Relaxed structures: Fm-3m Rb2Se(110) on I-42d CuInS2(110)

2 cells of Rb2Se(110) on 2 of CuInS2(110), with [001] along [1-10]; the film is strained by −1.8% and −2.7% in the plane and +2.2% along its normal. The learned potential PET-MAD placed the film on the substrate, for up to three pairs of terminations. DFT then relaxed up to 6 Å on each side of the interface, with the rest of the substrate held and the rest of the film rigid, and the same atoms of each slab alone.

The interface (24 Cu, 24 In, 28 Rb, 48 S and 14 Se atoms), relaxed in r2SCAN+rVV10:
138
Lattice="4.4591 6.3681 0 -9.0945 6.3681 0 0 0 56" pbc="T T F"
S 1.046 3.769 7.166
S -1.272 10.137 7.166
S -1.075 0.843 7.29
S -3.393 7.211 7.29
In -5.427 5.997 7.899
In 1.35 5.997 7.899
Cu -0.854 2.984 7.966
Cu -3.172 9.352 7.966
Cu -4.719 3.312 9.148
Cu 2.058 3.312 9.148
S -2.435 3.916 9.235
S -4.753 10.284 9.235
In -9.027 6.399 9.315
In -2.251 6.399 9.315
S -6.765 7.344 9.455
S 0.012 7.344 9.455
S -5.639 4.064 11.141
S 1.138 4.064 11.141
In -1.183 3.179 11.25
Cu -5.688 6.367 11.25
Cu 1.089 6.367 11.25
In -3.501 9.547 11.25
S -3.504 7.072 11.375
S 3.273 7.072 11.375
S -6.908 7.072 13.087
S -0.131 7.072 13.087
Cu 0 0 13.2
In -4.547 3.184 13.2
In 2.229 3.184 13.2
Cu -2.318 6.368 13.2
S -2.231 4.072 13.312
S -4.549 10.441 13.312
S -1.072 0.888 15.03
S -3.39 7.256 15.03
Cu -1.159 3.184 15.143
In -5.706 6.368 15.143
In 1.071 6.368 15.143
Cu -3.477 9.552 15.143
S 1.028 3.888 15.256
S -1.29 10.256 15.256
S -2.36 3.888 16.974
S -4.678 10.256 16.974
In 0 0 17.087
Cu -4.547 3.184 17.087
Cu 2.23 3.184 17.087
In -2.318 6.368 17.087
S -6.778 7.256 17.2
S -0.001 7.257 17.2
S -5.619 4.072 18.917
S 1.157 4.073 18.917
In -1.159 3.184 19.03
Cu -5.706 6.368 19.03
Cu 1.071 6.368 19.03
In -3.477 9.552 19.03
S -3.519 7.072 19.143
S 3.257 7.072 19.143
S -6.908 7.072 20.861
S -0.131 7.072 20.861
Cu 0 0 20.974
In -4.547 3.184 20.974
In 2.23 3.184 20.974
Cu -2.318 6.368 20.974
S -2.231 4.072 21.087
S -4.549 10.441 21.087
S -1.072 0.888 22.804
S -3.39 7.256 22.804
Cu -1.159 3.184 22.917
In -5.706 6.368 22.917
In 1.071 6.368 22.917
Cu -3.477 9.552 22.917
S 1.028 3.888 23.03
S -1.29 10.256 23.03
S -2.409 3.872 24.699
S -4.687 10.245 24.738
In -2.309 6.347 24.826
In -4.638 12.718 24.846
Cu 2.207 3.225 24.916
S -6.797 7.285 24.942
Cu -0.126 9.504 24.883
S -0.001 7.218 24.997
In -1.105 3.152 26.671
S -5.626 4.042 26.717
Cu -5.727 6.332 26.733
S 1.186 4.064 26.808
In -3.52 9.608 26.832
S 3.13 7.047 26.86
S -3.55 7.103 26.865
Cu 0.869 6.363 26.98
Cu -1.806 6.279 28.022
Cu -4.402 12.46 28.115
S -6.855 6.865 28.616
S -2.088 4.131 28.684
In -4.49 3.386 28.847
In 1.976 2.913 28.923
S -0.04 7.259 28.883
S -4.756 10.354 28.88
Rb -4.128 7.436 30.214
Rb -2.1 1.58 30.938
Se -4.568 4.244 31.268
Se 1.172 2.798 31.389
Rb -7.657 5.407 31.395
Rb -0.763 5.449 31.437
Rb 2.204 3.967 34.323
Se 0.922 7.078 34.308
Rb -0.106 0.925 34.394
Rb -4.694 3.868 34.443
Rb -2.518 7.267 34.427
Se -3.592 10.423 34.506
Rb -2.412 2.392 37.256
Se 0.996 2.419 37.259
Rb -6.96 5.576 37.256
Se -3.552 5.603 37.259
Rb -0.145 5.628 37.257
Rb -4.692 8.812 37.257
Rb -0.1 0.852 40.145
Rb -4.648 4.036 40.145
Rb 2.091 3.984 40.145
Rb -2.456 7.168 40.145
Se 0.952 7.195 40.148
Se -3.596 10.379 40.148
Rb -2.412 2.392 43.034
Se 0.996 2.419 43.037
Rb -6.96 5.576 43.034
Se -3.552 5.603 43.037
Rb -0.145 5.628 43.034
Rb -4.692 8.812 43.034
Rb -0.108 0.845 45.873
Rb -4.655 4.029 45.873
Rb 2.094 3.991 45.878
Rb -2.453 7.175 45.878
Se 0.943 7.196 46.021
Se -3.604 10.38 46.021
Se 0.987 2.416 48.648
Se -3.561 5.6 48.648
Rb -2.367 2.461 48.846
Rb -6.915 5.645 48.846
Rb -0.198 5.551 48.841
Rb -4.745 8.735 48.841

The strained slab of Fm-3m Rb2Se(110) alone (28 Rb and 14 Se atoms), relaxed in r2SCAN+rVV10:
42
Lattice="4.4591 6.3681 0 -9.0945 6.3681 0 0 0 30.72" pbc="T T F"
Rb -2.372 2.465 6.665
Rb -0.203 5.551 6.663
Rb -6.916 5.654 6.668
Rb -4.749 8.733 6.664
Se 0.982 2.418 6.855
Se -3.563 5.6 6.857
Se 0.94 7.192 9.496
Se -3.608 10.377 9.494
Rb -0.113 0.839 9.63
Rb -4.666 4.021 9.633
Rb 2.089 3.987 9.628
Rb -2.458 7.175 9.629
Rb -2.418 2.385 12.467
Se 0.99 2.413 12.47
Rb -6.965 5.569 12.467
Se -3.557 5.597 12.47
Rb -0.15 5.622 12.468
Rb -4.697 8.806 12.468
Rb -0.106 0.846 15.357
Rb -4.653 4.03 15.357
Rb 2.085 3.978 15.356
Rb -2.462 7.162 15.356
Se 0.946 7.189 15.359
Se -3.601 10.373 15.359
Rb -2.418 2.385 18.245
Se 0.99 2.413 18.248
Rb -6.965 5.569 18.245
Se -3.557 5.597 18.248
Rb -0.15 5.622 18.246
Rb -4.697 8.806 18.246
Rb -0.114 0.839 21.084
Rb -4.661 4.023 21.084
Rb 2.088 3.985 21.09
Rb -2.459 7.169 21.09
Se 0.938 7.189 21.232
Se -3.609 10.374 21.232
Se 0.981 2.409 23.859
Se -3.566 5.593 23.859
Rb -2.373 2.454 24.057
Rb -0.203 5.545 24.053
Rb -6.92 5.639 24.057
Rb -4.75 8.729 24.053
